Relaxed point defects in CaTiO3 (I4/mcm)

Each is one defect in a periodic cell, named by the atoms that it adds and removes. Nearby atoms may have rearranged, and its site needn't be the most stable one. Unless it was free, the lattice is the bulk crystal's, which may come from another functional.

One interstitial Na atom (Ca16NaO48Ti16, charge +1), loosely relaxed in r2SCAN:
81
Lattice="-10.7233 0 0 0 -10.7233 0 -5.3616 -5.3616 7.7777" pbc="T T T"
O -6.917 -1.11 0.244
O -1.148 -9.226 0.332
O -9.526 -6.881 0.329
O -6.821 -6.55 0.347
O -1.434 -6.593 0.349
O -1.475 -1.209 0.348
O -6.559 -3.863 0.422
O -4.164 -1.469 0.425
Na -2.89 -5.138 0.641
Ca -5.391 -7.898 1.685
Ca -10.854 -2.639 1.683
Ca -2.777 -10.591 1.784
Ca -8.16 -5.253 1.785
O -10.308 -10.748 1.935
O -8.006 -8.443 1.935
Ca -7.956 -10.792 2.046
O -5.355 -10.26 1.978
Ca -10.704 -8.045 1.994
O -3.053 -7.992 2.045
O -4.822 -5.366 1.968
O -10.76 -4.975 2.046
O -2.659 -3.212 1.968
Ca -5.205 -2.822 2.035
O -8.488 -2.671 1.978
Ca -2.579 -5.453 2.821
O -6.513 -12.24 3.539
O -11.766 -12.363 3.626
O -3.775 -11.857 3.573
O -12.278 -9.641 3.598
O -6.389 -6.986 3.627
O -9.112 -6.475 3.598
O -6.895 -4.255 3.574
Ti -10.717 -10.734 3.759
Ti -5.372 -10.697 3.797
Ti -8.018 -8.034 3.758
O -11.831 -6.92 3.766
Ti -5.387 -5.374 3.815
Ti -8.055 -2.66 3.8
Ti -2.652 -2.642 3.812
Ti -2.721 -8.11 3.89
Ti -10.641 -5.308 3.891
O -9.581 -9.172 4.063
O -4.18 -3.849 4.109
O -9.159 -11.863 4.177
O -6.891 -9.594 4.18
O -4.173 -9.265 4.311
O -3.806 -6.547 4.345
O -12.205 -4.223 4.348
O -9.49 -3.855 4.31
Ca -10.834 -13.266 5.706
Ca -13.544 -10.642 5.674
Ca -10.691 -8.063 5.741
Ca -5.479 -7.913 5.705
Ca -8.113 -5.204 5.675
O -13.409 -12.974 5.843
O -11.203 -10.758 5.811
Ca -7.97 -10.788 5.756
O -7.991 -7.548 5.811
O -5.779 -5.341 5.843
Ca -5.24 -13.514 5.897
O -7.582 -13.394 5.854
O -5.359 -11.168 5.853
O -12.993 -8.149 5.91
O -10.604 -5.761 5.912
Ca -13.282 -5.477 6.035
O -9.407 -9.343 7.204
O -14.577 -14.895 7.447
O -9.49 -12.152 7.444
O -6.599 -9.259 7.438
O -11.832 -14.527 7.475
O -14.946 -6.917 7.478
O -9.143 -14.911 7.614
Ti -10.842 -10.661 7.622
O -14.561 -9.609 7.613
Ti -8.091 -7.911 7.622
Ti -13.407 -13.379 7.708
Ti -8.001 -13.381 7.682
Ti -5.371 -10.751 7.685
Ti -13.404 -8.042 7.737
Ti -10.71 -5.349 7.739
Ti -5.375 -5.341 7.708

One interstitial He atom (Ca16HeO48Ti16), relaxed in r2SCAN with the lattice free:
81
Lattice="-10.8011 0.0165 -0.0752 0.0165 -10.8012 0.0753 -5.3544 5.3543 7.6167" pbc="T T T"
O -6.977 -6.491 0.209
O -6.525 -9.239 0.349
O -4.229 -6.942 0.349
O -1.101 -3.795 0.345
O -9.689 -1.566 0.27
O -1.493 -6.565 0.434
O -6.919 -1.174 0.358
He -11.776 -1.692 1.578
Ca -10.867 -8.007 1.662
Ca -5.461 -2.601 1.662
Ca -8.271 0.144 1.722
Ca -2.81 -5.213 1.797
O -8.502 -8.098 1.939
O -10.317 -5.42 1.917
O -5.37 -4.966 1.939
O -8.048 -3.151 1.917
O -3.061 -2.624 1.94
O -4.933 -0.016 1.899
O -10.861 0.394 1.865
O -2.651 -8.552 1.974
Ca -5.238 -8.23 2.042
Ca -10.435 -3.033 2.039
Ca -2.608 -0.075 2.018
Ca -7.96 -5.508 2.067
O -6.542 -6.925 3.498
O -3.757 -6.557 3.537
O -12.287 -4.289 3.488
O -9.179 -1.181 3.488
O -6.927 1.09 3.462
O -11.828 -7.048 3.602
O -6.42 -1.639 3.602
O -11.906 -1.562 3.65
Ti -10.799 0.006 3.726
Ti -8.077 -8.113 3.795
Ti -2.668 -8.115 3.826
Ti -10.777 -5.446 3.776
Ti -5.355 -5.391 3.795
Ti -8.022 -2.692 3.776
Ti -2.673 -2.685 3.801
Ti -5.37 0.002 3.75
O -4.276 1.593 4.027
O -9.588 -3.88 4.085
O -12.333 1.114 4.085
O -9.564 1.463 4.108
O -9.195 -6.6 4.156
O -6.867 -4.273 4.156
O -4.129 -3.921 4.184
O -3.78 -1.151 4.16
Ca -13.555 -5.3 5.498
Ca -8.167 0.087 5.498
Ca -10.904 2.784 5.521
Ca -5.451 -2.58 5.596
O -13.053 -2.78 5.738
O -10.688 -0.415 5.738
O -5.788 -0.024 5.749
O -7.632 2.584 5.682
O -13.46 3.122 5.674
O -5.251 -5.853 5.757
Ca -8.014 -5.454 5.787
O -11.183 -5.439 5.752
Ca -10.69 -2.778 5.821
O -8.029 -2.285 5.752
Ca -13.324 -0.144 5.802
Ca -5.272 2.588 5.894
O -14.64 1.172 7.249
O -9.252 -4.216 7.315
O -15.006 -1.593 7.301
O -11.875 1.538 7.301
O -9.658 3.767 7.287
O -14.547 -4.34 7.435
O -6.434 -3.826 7.362
O -9.128 1.079 7.435
Ti -13.466 2.717 7.528
Ti -8.062 2.704 7.511
Ti -10.778 -5.411 7.612
Ti -5.372 -5.422 7.586
Ti -13.452 -2.725 7.572
Ti -8.057 -2.69 7.612
Ti -10.743 -0.016 7.572
Ti -5.384 -0.019 7.603
O -7.076 4.393 7.588
